Relaxed point defects in AlAs (P63mc)

Each is one defect in a periodic cell, named by the atoms that it adds and removes. Nearby atoms may have rearranged, and its site needn't be the most stable one. Unless it was free, the lattice is the bulk crystal's, which may come from another functional.

Te in place of one As atom (Al24As23Te, charge -1), loosely relaxed in r2SCAN+rVV10:
48
Lattice="7.9937 0 -6.5721 -3.9968 6.9227 -6.5721 3.9968 6.9227 6.5721" pbc="T T T"
Al 1.912 8.014 -9.848
As 4.008 4.607 -7.422
As 1.961 8.063 -7.408
As 5.968 8.061 -7.353
Al 1.997 5.74 -6.623
Al 3.957 9.216 -6.555
Al 5.983 12.657 -6.577
Al 5.989 5.77 -6.53
Al 7.968 9.188 -6.528
As 2.107 5.744 -4.199
As -2.072 5.755 -4.201
As 0.018 9.305 -4.191
Te 8.133 2.242 -4.051
As 4 2.31 -4.14
As 6.008 5.796 -4.082
As 3.931 9.189 -4.098
As 7.986 9.223 -4.078
As 5.973 12.646 -4.119
Al 4.036 4.603 -3.301
Al 8.018 4.741 -3.251
Al 1.865 7.981 -3.258
Al 5.962 8.114 -3.278
Al 3.97 11.499 -3.312
Al 8.002 11.529 -3.302
Al 0.03 4.895 -3.24
Al -0.875 7.441 -2.85
As 1.979 1.121 -0.878
As 3.96 4.61 -0.851
As 3.983 11.528 -0.857
As -0.023 4.608 -0.802
As 7.956 4.607 -0.804
As 9.955 8.042 -0.834
As 1.998 8.089 -0.801
As 5.955 8.082 -0.815
As -0.03 11.489 -0.848
Al -0.022 2.281 -0.108
Al 3.956 2.299 -0.037
Al 1.969 5.779 -0.007
Al 5.951 5.767 -0.004
Al 7.967 9.225 -0.024
Al 1.968 12.661 -0.047
Al 3.978 9.253 0.068
As 2.034 5.83 2.455
As 5.991 5.796 2.451
As 4.02 9.376 2.519
Al 5.968 8.114 3.245
Al 4.003 4.626 3.271
Al 2.05 8.142 3.273

Te in place of one As atom (Al24As23Te, atomic moments summing to 0.3 μB), relaxed in r2SCAN+rVV10:
48
Lattice="7.9937 0 -6.5721 -3.9968 6.9227 -6.5721 3.9968 6.9227 6.5721" pbc="T T T"
Al 1.917 8.016 -9.826
As 3.985 4.61 -7.395
As 1.971 8.064 -7.39
As 5.979 8.062 -7.327
Al 1.981 5.75 -6.578
Al 3.964 9.225 -6.559
Al 5.984 12.67 -6.568
Al 5.98 5.755 -6.541
Al 7.983 9.209 -6.536
As -2.029 5.683 -4.18
As 0.082 9.303 -4.175
Te 8.16 2.239 -4.059
As 4.008 2.323 -4.128
As 2.029 5.778 -4.135
As 5.996 5.777 -4.093
As 4.003 9.209 -4.105
As 8.009 9.231 -4.086
As 5.985 12.663 -4.113
Al 4.002 4.622 -3.287
Al 0.012 4.698 -3.285
Al 1.978 8.066 -3.277
Al 6.009 8.09 -3.279
Al 3.991 11.51 -3.293
Al 7.983 11.526 -3.272
Al 8.013 4.747 -3.236
Al -1.254 7.654 -3.017
As 1.993 1.124 -0.862
As -0.024 4.624 -0.829
As 3.967 4.615 -0.838
As 7.963 4.614 -0.797
As 1.982 8.082 -0.82
As 5.968 8.074 -0.821
As 9.958 8.051 -0.832
As -0.032 11.506 -0.84
As 3.986 11.523 -0.839
Al -0.015 2.293 -0.14
Al 3.969 2.306 -0.035
Al 1.974 5.776 -0.015
Al 5.958 5.769 0.004
Al 3.978 9.229 0.024
Al 7.969 9.224 -0.012
Al 1.972 12.66 -0.047
As 2.022 5.811 2.447
As 6.007 5.777 2.458
As 4.032 9.276 2.48
Al 4.003 4.642 3.283
Al 2.038 8.112 3.279
Al 6.01 8.083 3.258

Te in place of one As atom (Al48As47Te, charge +1), relaxed in r2SCAN+rVV10:
96
Lattice="0 0 13.1442 11.9905 6.9227 0 0 13.8454 0" pbc="T T T"
As 4.002 9.234 2.442
As 9.969 12.723 2.443
As 4.041 16.167 2.444
As 8 16.156 2.447
As 9.986 19.579 2.443
Te 0.004 2.31 2.451
As 2.033 5.8 2.453
As 6 5.772 2.457
As 0.005 9.236 2.457
As 7.961 9.244 2.452
As 2.013 12.657 2.451
As 6.002 12.696 2.457
Al 4.011 4.622 3.305
Al 2.01 8.107 3.29
Al 5.97 8.073 3.29
Al 0.002 11.53 3.305
Al 4.019 11.52 3.29
Al 7.988 11.547 3.305
Al 6.025 14.997 3.292
Al 9.988 15.027 3.291
Al 7.979 18.444 3.291
Al 0.002 4.829 3.36
Al 9.813 7.971 3.36
Al 2.185 14.899 3.36
As 7.984 4.611 5.746
As 1.994 8.08 5.745
As 5.989 8.072 5.745
As 3.998 11.536 5.745
As 5.998 14.993 5.746
As 9.989 15.005 5.746
As 0 4.63 5.786
As 3.994 4.614 5.755
As 9.973 8.068 5.786
As 7.991 11.535 5.755
As 2.01 14.989 5.785
As 11.988 18.459 5.755
Al 2.016 5.784 6.59
Al 5.994 5.769 6.578
Al 3.995 9.229 6.571
Al 7.969 9.236 6.589
Al 11.988 9.229 6.576
Al 2.002 12.668 6.589
Al 5.993 12.69 6.578
Al 9.975 12.707 6.584
Al 4.018 16.158 6.585
Al 7.992 16.152 6.578
Al 11.989 16.151 6.578
Al 9.984 19.59 6.585
As 0.003 2.311 9.041
As 4.014 2.318 9.036
As 2.015 5.779 9.041
As 6.003 5.774 9.033
As 0.004 9.231 9.034
As 4.001 9.233 9.026
As 7.985 9.242 9.039
As 2.003 12.681 9.04
As 5.996 12.697 9.033
As 9.984 12.702 9.034
As 7.998 16.156 9.033
As 9.997 19.602 9.035
Al 0.001 4.639 9.827
Al 9.976 8.067 9.826
Al 2.02 14.993 9.826
Al 4.008 4.621 9.858
Al 7.992 4.614 9.855
Al 2.003 8.086 9.854
Al 5.99 8.078 9.854
Al 0.002 11.532 9.858
Al 4.004 11.535 9.854
Al 7.989 11.546 9.858
Al 6.003 15 9.856
Al 9.994 15.007 9.855
As -0.001 4.647 12.29
As 3.998 4.618 12.318
As 7.984 4.61 12.313
As 1.994 8.078 12.312
As 5.988 8.071 12.312
As 9.958 8.057 12.29
As 0 11.53 12.319
As 3.998 11.534 12.312
As 7.985 11.537 12.318
As 2.025 14.981 12.289
As 5.998 14.992 12.313
As 9.989 15.004 12.313
Al 11.988 9.228 12.905
Al 2.009 5.778 13.132
Al 5.997 5.77 13.142
Al 3.995 9.228 13.132
Al 7.976 9.233 13.13
Al 2.001 12.676 13.13
Al 5.99 12.691 13.143
Al 9.979 12.701 13.123
Al 11.989 16.147 13.142
Al 4.011 16.157 13.124
Al 7.992 16.151 13.137
Al 9.987 19.595 13.123

Te in place of one As atom (Al24As23Te, atomic moments summing to 0.3 μB), loosely relaxed in HSE06:
48
Lattice="7.9937 0 -6.5721 -3.9968 6.9227 -6.5721 3.9968 6.9227 6.5721" pbc="T T T"
Al 3.989 4.605 -9.838
Al 1.931 8.033 -9.839
As 3.992 4.612 -7.386
As 1.971 8.058 -7.401
As 5.968 8.064 -7.327
Al 1.981 5.747 -6.577
Al 3.955 9.23 -6.568
Al 5.981 12.672 -6.571
Al 5.988 5.759 -6.537
Al 7.979 9.196 -6.538
As -2.038 5.703 -4.18
As 0.073 9.308 -4.175
Te 8.197 2.203 -4.05
As 4.002 2.323 -4.123
As 2.026 5.778 -4.131
As 5.999 5.783 -4.087
As 3.999 9.22 -4.112
As 8.007 9.231 -4.086
As 5.997 12.675 -4.115
Al 4.005 4.624 -3.285
Al 0.003 4.702 -3.294
Al 8.01 4.717 -3.252
Al 1.977 8.07 -3.284
Al 6 8.099 -3.283
Al 4.001 11.517 -3.296
Al -1.244 7.655 -3.004
As 1.984 1.128 -0.85
As -0.026 4.625 -0.842
As 3.967 4.615 -0.833
As 7.964 4.617 -0.811
As 1.982 8.076 -0.828
As 5.972 8.072 -0.823
As 9.961 8.054 -0.833
As -0.034 11.498 -0.83
As 3.988 11.518 -0.839
Al -0.02 2.302 -0.122
Al 1.973 12.658 -0.051
Al 3.971 2.303 -0.039
Al 1.969 5.773 -0.015
Al 5.962 5.767 0.006
Al 3.978 9.222 0.024
Al 7.97 9.223 -0.009
As 2.015 5.806 2.45
As 6.006 5.774 2.463
As 4.032 9.276 2.483
Al 3.999 4.646 3.292
Al 2.038 8.11 3.277
Al 6.005 8.082 3.265

Te in place of one As atom (Al24As23Te, charge -1), relaxed in HSE06:
48
Lattice="7.9937 0 -6.5721 -3.9968 6.9227 -6.5721 3.9968 6.9227 6.5721" pbc="T T T"
Al 1.929 8.027 -9.855
As 4.01 4.605 -7.42
As 1.963 8.063 -7.412
As 5.956 8.066 -7.354
Al 1.998 5.739 -6.625
Al 3.952 9.222 -6.555
Al 5.982 12.656 -6.578
Al 5.991 5.775 -6.533
Al 7.962 9.182 -6.531
As 2.105 5.747 -4.197
As -2.076 5.764 -4.199
As 0.011 9.309 -4.189
As 3.998 2.307 -4.136
As 6.01 5.797 -4.082
As 3.932 9.192 -4.096
As 7.989 9.223 -4.081
As 5.975 12.656 -4.119
Te 8.175 2.219 -4.036
Al 4.039 4.603 -3.3
Al 8.016 4.723 -3.261
Al 1.863 7.988 -3.263
Al 5.964 8.116 -3.284
Al 3.976 11.5 -3.311
Al 8 11.53 -3.303
Al 0.026 4.899 -3.244
Al -0.88 7.447 -2.846
As 1.973 1.121 -0.87
As 3.985 11.52 -0.853
As -0.026 4.607 -0.808
As 3.961 4.611 -0.848
As 7.956 4.61 -0.812
As 9.958 8.042 -0.834
As 1.993 8.087 -0.807
As 5.957 8.081 -0.819
As -0.032 11.485 -0.847
Al -0.025 2.284 -0.093
Al 3.956 2.298 -0.038
Al 1.964 5.778 -0.011
Al 5.951 5.768 -0.002
Al 7.968 9.222 -0.023
Al 1.966 12.656 -0.047
Al 3.976 9.243 0.069
As 2.028 5.825 2.454
As 5.994 5.796 2.455
As 4.019 9.38 2.522
Al 5.964 8.114 3.248
Al 4.001 4.63 3.272
Al 2.051 8.139 3.27
